Relaxed point defects in CsNdTe2 (R-3m)

Each is one defect in a periodic cell, named by the atoms that it adds and removes. Nearby atoms may have rearranged, and its site needn't be the most stable one. Unless it was free, the lattice is the bulk crystal's, which may come from another functional.

Sb in place of one Te atom (Cs12Nd12SbTe23, charge +1), relaxed in r2SCAN+rVV10:
48
Lattice="-9.2482 2.6697 -8.881 -2.3121 -9.3441 -8.881 -11.5603 1.3349 8.881" pbc="T T T"
Te -13.452 -5.586 -14.492
Nd -11.317 -3.598 -13.277
Sb -11.947 -6.443 -12.1
Te -7.02 -6.668 -11.574
Te -13.853 -2.556 -11.578
Te -9.097 -2.539 -11.493
Cs -4.592 -5.406 -8.877
Cs -18.498 -5.34 -8.886
Cs -13.92 -5.284 -8.938
Cs -9.309 -5.318 -8.916
Cs -11.571 -1.343 -8.891
Cs -9.222 2.627 -8.841
Te -13.985 -0.108 -6.265
Te -9.16 -8.007 -6.215
Te -6.893 -4.1 -6.2
Te -16.208 -4.02 -6.214
Te -11.567 -4.032 -6.206
Te -20.767 -3.916 -6.196
Te -9.292 -0.11 -6.221
Nd -11.536 -6.687 -4.473
Nd -9.21 -2.739 -4.475
Nd -16.208 1.318 -4.459
Nd -7.001 1.38 -4.55
Nd -16.218 -6.665 -4.428
Nd -13.922 -2.793 -4.447
Nd -18.457 -2.648 -4.448
Nd -4.651 -2.602 -4.444
Nd -11.753 0.906 -4.417
Nd -6.904 -6.706 -4.346
Te -13.861 -5.401 -2.678
Te -9.228 -5.387 -2.698
Te -16.151 -1.354 -2.692
Te -6.987 -1.251 -2.713
Te -2.307 -1.311 -2.692
Te -13.924 2.594 -2.703
Te -18.471 2.688 -2.685
Te -11.555 -1.541 -2.625
Cs -7.019 -3.993 -0.054
Cs -11.553 -4.066 0.026
Cs -18.394 0.008 0.049
Cs -4.589 -0.029 -0.002
Cs -13.871 0.056 -0.029
Cs -9.278 0.08 -0.034
Te -13.87 -2.505 2.621
Te -9.273 -2.64 2.67
Te -16.198 1.384 2.677
Te -11.571 1.4 2.657
Nd -11.507 -1.208 4.421

Sb in place of one Te atom (Cs12Nd12SbTe23, charge +3), relaxed in r2SCAN+rVV10:
48
Lattice="-9.2482 2.6697 -8.881 -2.3121 -9.3441 -8.881 -11.5603 1.3349 8.881" pbc="T T T"
Te -13.542 -5.426 -14.73
Nd -11.538 -3.19 -13.241
Sb -11.584 -6.187 -12.757
Te -7.077 -6.748 -11.559
Te -13.955 -2.549 -11.495
Te -9.171 -2.517 -11.472
Cs -18.454 -5.374 -8.906
Cs -4.615 -5.411 -8.869
Cs -13.93 -5.256 -8.865
Cs -9.278 -5.309 -8.869
Cs -11.579 -1.331 -8.861
Cs -9.215 2.575 -8.888
Te -13.987 -0.129 -6.273
Te -9.171 -8.035 -6.189
Te -6.891 -4.096 -6.183
Te -11.585 -4.034 -6.187
Te -9.224 -0.148 -6.242
Te -16.3 -4.016 -6.143
Te -21.123 -4.052 -5.806
Nd -11.718 0.938 -4.61
Nd -6.794 1.015 -4.557
Nd -11.538 -6.692 -4.457
Nd -9.247 -2.78 -4.473
Nd -16.175 -6.67 -4.38
Nd -6.969 -6.678 -4.357
Nd -13.919 -2.789 -4.422
Nd -4.673 -2.597 -4.444
Nd -16.188 1.316 -4.43
Nd -18.465 -2.649 -4.289
Te -13.714 2.597 -2.768
Te -13.856 -5.394 -2.657
Te -9.258 -5.388 -2.665
Te -11.535 -1.44 -2.678
Te -6.987 -1.371 -2.651
Te -2.319 -1.347 -2.7
Te -18.428 2.672 -2.673
Te -16.15 -1.359 -2.65
Cs -13.801 0.114 -0.115
Cs -7.074 -4.034 0.028
Cs -4.584 -0.051 0.016
Cs -18.391 -0.043 0.026
Cs -11.588 -4.079 0.054
Cs -9.264 -0.04 0.055
Te -13.866 -2.321 2.519
Te -16.094 1.335 2.608
Te -9.277 -2.735 2.745
Te -11.567 1.416 2.672
Nd -11.483 -1.171 4.437

Sb in place of one Te atom (Cs12Nd12SbTe23, charge +2, atomic moments summing to 0.5 μB), relaxed in r2SCAN+rVV10:
48
Lattice="-9.2482 2.6697 -8.881 -2.3121 -9.3441 -8.881 -11.5603 1.3349 8.881" pbc="T T T"
Te -13.519 -5.533 -14.613
Nd -11.343 -3.484 -13.333
Sb -12.042 -6.359 -12.292
Te -7.018 -6.689 -11.552
Te -13.835 -2.596 -11.565
Te -9.13 -2.538 -11.487
Cs -18.505 -5.335 -8.875
Cs -13.914 -5.27 -8.885
Cs -9.268 -5.298 -8.882
Cs -11.549 -1.323 -8.876
Cs -9.202 2.617 -8.856
Te -14.038 -0.138 -6.3
Te -9.163 -8.014 -6.198
Te -6.887 -4.083 -6.182
Te -16.238 -4.025 -6.192
Te -11.562 -4.017 -6.199
Te -9.258 -0.069 -6.175
Te -20.85 -3.969 -6.102
Nd -11.535 -6.682 -4.474
Nd -9.22 -2.744 -4.462
Nd -11.81 0.873 -4.514
Nd -16.213 1.316 -4.451
Nd -6.863 1.267 -4.544
Nd -16.183 -6.662 -4.402
Nd -6.926 -6.683 -4.354
Nd -13.932 -2.798 -4.439
Nd -18.471 -2.653 -4.409
Nd -4.64 -2.618 -4.424
Te -13.852 -5.395 -2.668
Te -9.237 -5.386 -2.694
Te -16.159 -1.352 -2.684
Te -6.967 -1.286 -2.693
Te -2.299 -1.319 -2.691
Te -13.831 2.599 -2.722
Te -18.451 2.689 -2.684
Te -11.562 -1.512 -2.639
Cs -13.861 0.075 -0.056
Cs -16.15 -4.055 0.004
Cs -11.555 -4.089 0.048
Cs -7.042 -4.031 -0.048
Cs -18.407 -0.002 0.038
Cs -9.272 0.017 0.005
Cs -4.577 -0.034 0.008
Te -13.868 -2.429 2.584
Te -9.27 -2.668 2.693
Te -16.161 1.366 2.671
Te -11.569 1.398 2.661
Nd -11.496 -1.197 4.433
